Relaxed crystal structures

KFeP (P4/nmm), relaxed in r2SCAN:
{"group": "P4/nmm", "origin": 2, "cell": {"a": 3.864, "c": 10.831}, "sites": [["K", "2c", 0.25, 0.25, 0.7161], ["Fe", "2a", 0.75, 0.25, 0], ["P", "2c", 0.25, 0.25, 0.1179]]}
